Relaxed point defects in SrSiO3 (P21/c)

Each is one defect in a periodic cell, named by the atoms that it adds and removes. Nearby atoms may have rearranged, and its site needn't be the most stable one. Unless it was free, the lattice is the bulk crystal's, which may come from another functional.

One interstitial Mg atom (MgO48Si16Sr16, charge +2), loosely relaxed in r2SCAN:
81
Lattice="7.4762 -6.0792 0.011 7.4762 6.0792 0.011 1.3358 0 12.0194" pbc="T T T"
O 9.624 2.716 0.466
O 9.795 -3.5 0.574
O 9.852 -0.918 0.553
O 2.851 -0.795 0.643
Mg 8.041 -2.19 0.721
Si 5.597 -2.455 0.976
O 6.443 -1.047 1.034
Si 5.817 3.694 1.073
O 6.545 5.111 1.136
O 6.689 -3.571 1.425
Si 10.162 3.917 1.449
Si 10.273 -2.154 1.479
Sr 0.972 0.507 1.539
Sr 8.359 0.862 1.54
O 6.496 2.427 1.753
O 4.261 -2.628 1.911
O 11.818 -2.245 1.936
Sr 4.618 0.642 1.919
Sr 12.196 0.637 2.051
O 9.227 -2.161 2.692
O 9.316 4.03 2.787
O 10.123 0.925 3.241
O 2.67 1.054 3.259
O 7.716 -5.517 4.116
O 5.465 -0.713 4.141
O 7.691 0.597 4.104
Sr 7.339 -2.511 4.208
O 12.951 -0.749 4.244
Sr 7.347 3.563 4.163
Sr 3.604 -2.389 4.547
Sr 11.079 -2.421 4.565
Si 1.816 0.92 4.597
Si 9.281 0.877 4.599
O 12.947 1.927 4.649
O 5.446 1.957 4.776
Si 6.18 0.531 4.858
Si 13.685 0.517 4.89
O 9.275 2.232 5.44
O 9.22 -3.807 5.456
O 9.724 -0.419 5.53
O 2.313 -0.349 5.521
O 6.536 0.311 6.462
O 14.013 0.39 6.508
O 7.012 -2.334 6.588
O 7.084 3.832 6.601
Si 2.659 -0.525 7.141
O 3.367 -1.963 7.233
Si 10.08 -0.581 7.151
O 10.813 -2.005 7.295
Si 6.991 -0.963 7.405
Si 14.51 -0.888 7.45
Sr 5.239 2.39 7.5
Sr 12.658 2.368 7.548
O 3.403 0.717 7.819
O 10.806 0.676 7.821
Sr 8.918 -3.642 7.899
O 8.572 -0.647 7.896
Sr 8.963 2.531 7.904
O 8.615 5.563 7.89
O 6.15 -1.051 8.749
O 13.672 -0.989 8.801
O 6.969 -4.135 9.303
O 6.992 2.005 9.255
Sr 4.238 -0.651 10.116
Sr 11.662 -0.545 10.091
O 11.97 2.429 10.072
O 4.581 2.687 10.099
O 9.746 3.768 10.267
Sr 7.85 -0.413 10.386
Sr 15.427 -0.487 10.506
Si 6.058 -3.95 10.597
Si 6.15 2.236 10.587
O 9.671 -2.381 10.725
O 2.507 1.01 10.838
O 9.777 1.081 10.872
Si 10.5 2.511 10.894
Si 10.665 -3.641 10.967
O 6.454 -2.568 11.434
O 6.03 0.898 11.447
O 6.667 3.5 11.52
O 13.491 0.84 11.556

One interstitial Mg atom (MgO48Si16Sr16), loosely relaxed in r2SCAN:
81
Lattice="7.4762 -6.0792 0.011 7.4762 6.0792 0.011 1.3358 0 12.0194" pbc="T T T"
O 9.304 -3.411 0.529
Mg 12.167 -1.301 0.542
O 10.219 -0.951 0.454
O 9.931 2.58 0.506
O 2.772 -0.793 0.562
Si 7.023 3.449 0.714
Si 5.728 -2.456 1.148
O 6.367 -0.991 1.098
Si 10.185 3.936 1.427
O 6.464 4.919 1.372
Si 9.948 -2.218 1.465
Sr 0.838 0.542 1.483
Sr 8.383 0.493 1.514
O 6.682 2.264 1.787
O 6.557 -3.627 1.87
O 11.443 -2.632 1.935
Sr 4.592 0.859 1.867
O 4.268 -2.481 1.996
Sr 12.15 0.932 2.376
O 9.064 -1.796 2.723
O 9.26 4.089 2.727
O 2.503 1.133 3.199
O 10.002 1.099 3.282
Sr 7.177 3.619 3.972
O 7.621 -5.55 4.187
Sr 7.243 -2.437 4.155
O 5.341 -0.703 4.241
O 7.59 0.553 4.179
O 12.812 -0.667 4.347
Sr 10.975 -2.397 4.414
Sr 3.491 -2.368 4.535
Si 9.153 0.943 4.622
Si 1.725 0.962 4.577
O 12.872 1.966 4.741
O 5.361 1.975 4.797
Si 6.077 0.54 4.913
Si 13.615 0.558 4.992
O 9.153 -3.77 5.445
O 9.695 -0.358 5.495
O 2.306 -0.287 5.477
O 9.119 2.28 5.484
O 6.41 0.337 6.535
O 6.988 3.896 6.481
O 7.051 -2.28 6.628
O 13.98 0.463 6.598
O 3.399 -1.938 7.119
Si 2.672 -0.512 7.076
Si 10.055 -0.498 7.1
O 10.785 -1.913 7.298
Si 6.992 -0.909 7.447
Si 14.487 -0.892 7.414
Sr 5.187 2.482 7.452
O 10.823 0.755 7.743
Sr 12.689 2.481 7.73
O 3.38 0.73 7.791
O 8.624 5.479 7.823
O 8.559 -0.479 7.875
Sr 8.964 2.531 7.926
Sr 8.928 -3.583 7.953
O 6.206 -1.132 8.82
O 13.702 -1.056 8.791
O 6.903 2.02 9.15
O 7.073 -4.313 9.415
Sr 11.561 -0.571 9.897
O 10.147 3.67 10.008
Sr 4.308 -0.488 10.138
O 9.703 -2.332 10.201
O 12.118 2.052 10.237
O 4.593 2.737 10.252
Sr 8.182 5.478 10.301
Sr 7.905 -0.592 10.563
Si 6.19 2.251 10.563
O 9.929 -5.004 10.699
Si 13.687 1.882 10.774
Si 10.512 -3.523 10.905
O 9.767 1.057 10.904
Si 10.584 2.454 10.988
O 6.092 0.896 11.404
O 6.896 3.47 11.426
O 6.641 -2.84 11.606
O 13.805 0.543 11.693

One interstitial Mg atom (MgO48Si16Sr16, charge +1, atomic moments summing to 0.6 μB), loosely relaxed in r2SCAN:
81
Lattice="7.4762 -6.0792 0.011 7.4762 6.0792 0.011 1.3358 0 12.0194" pbc="T T T"
Mg 12.146 -1.218 0.446
O 10.203 -0.942 0.411
O 9.368 -3.422 0.548
O 9.728 2.629 0.528
O 2.745 -0.796 0.579
Si 6.813 3.374 0.678
Si 5.713 -2.464 1.146
O 6.339 -0.995 1.123
O 6.563 4.929 1.143
Sr 8.338 -5.488 1.535
Si 9.996 -2.198 1.453
Sr 8.379 0.445 1.522
Si 10.155 3.943 1.452
O 6.67 2.236 1.785
O 6.546 -3.636 1.858
O 11.521 -2.54 1.898
Sr 4.571 0.807 1.88
O 4.233 -2.535 1.968
Sr 12.14 0.933 2.415
O 9.111 -1.796 2.716
O 9.252 4.116 2.759
O 2.547 1.162 3.224
O 9.99 1.118 3.272
Sr 7.235 3.577 4.047
Sr 7.278 -2.446 4.147
O 7.666 -5.506 4.206
O 5.342 -0.716 4.215
O 7.599 0.528 4.175
O 12.885 -0.675 4.293
Sr 11.01 -2.389 4.397
Sr 3.496 -2.369 4.558
Si 9.157 0.936 4.62
Si 1.772 0.983 4.606
O 12.881 1.952 4.745
O 5.378 1.962 4.779
Si 6.079 0.52 4.901
Si 13.651 0.554 4.986
O 9.214 -3.751 5.475
O 9.728 -0.356 5.486
O 2.338 -0.281 5.5
O 9.106 2.274 5.481
O 6.397 0.321 6.524
O 6.983 3.876 6.515
O 7.059 -2.285 6.609
O 13.973 0.437 6.597
Si 2.672 -0.513 7.106
Si 10.06 -0.481 7.097
O 3.389 -1.947 7.18
O 10.809 -1.881 7.335
Si 6.991 -0.919 7.437
Si 14.482 -0.901 7.435
Sr 5.174 2.452 7.439
O 10.81 0.784 7.743
Sr 12.71 2.466 7.677
O 3.376 0.724 7.832
O 8.618 5.478 7.831
O 8.559 -0.481 7.861
Sr 8.938 2.534 7.922
Sr 8.943 -3.553 7.956
O 6.208 -1.149 8.811
O 13.711 -1.046 8.824
O 6.894 1.989 9.146
O 7.065 -4.295 9.403
Sr 11.526 -0.6 9.836
Sr 4.295 -0.543 10.139
O 9.704 -2.347 10.227
O 12.11 2.133 10.23
O 9.997 3.69 10.179
O 4.612 2.764 10.266
Sr 8.178 5.581 10.296
Si 6.17 2.199 10.545
Sr 7.901 -0.623 10.555
O 9.965 -5.009 10.727
Si 13.684 1.923 10.755
Si 10.534 -3.525 10.926
O 9.763 1.045 10.887
Si 10.601 2.417 10.961
O 6.07 0.863 11.404
O 6.923 3.402 11.445
O 6.629 -2.807 11.593
O 13.769 0.592 11.684
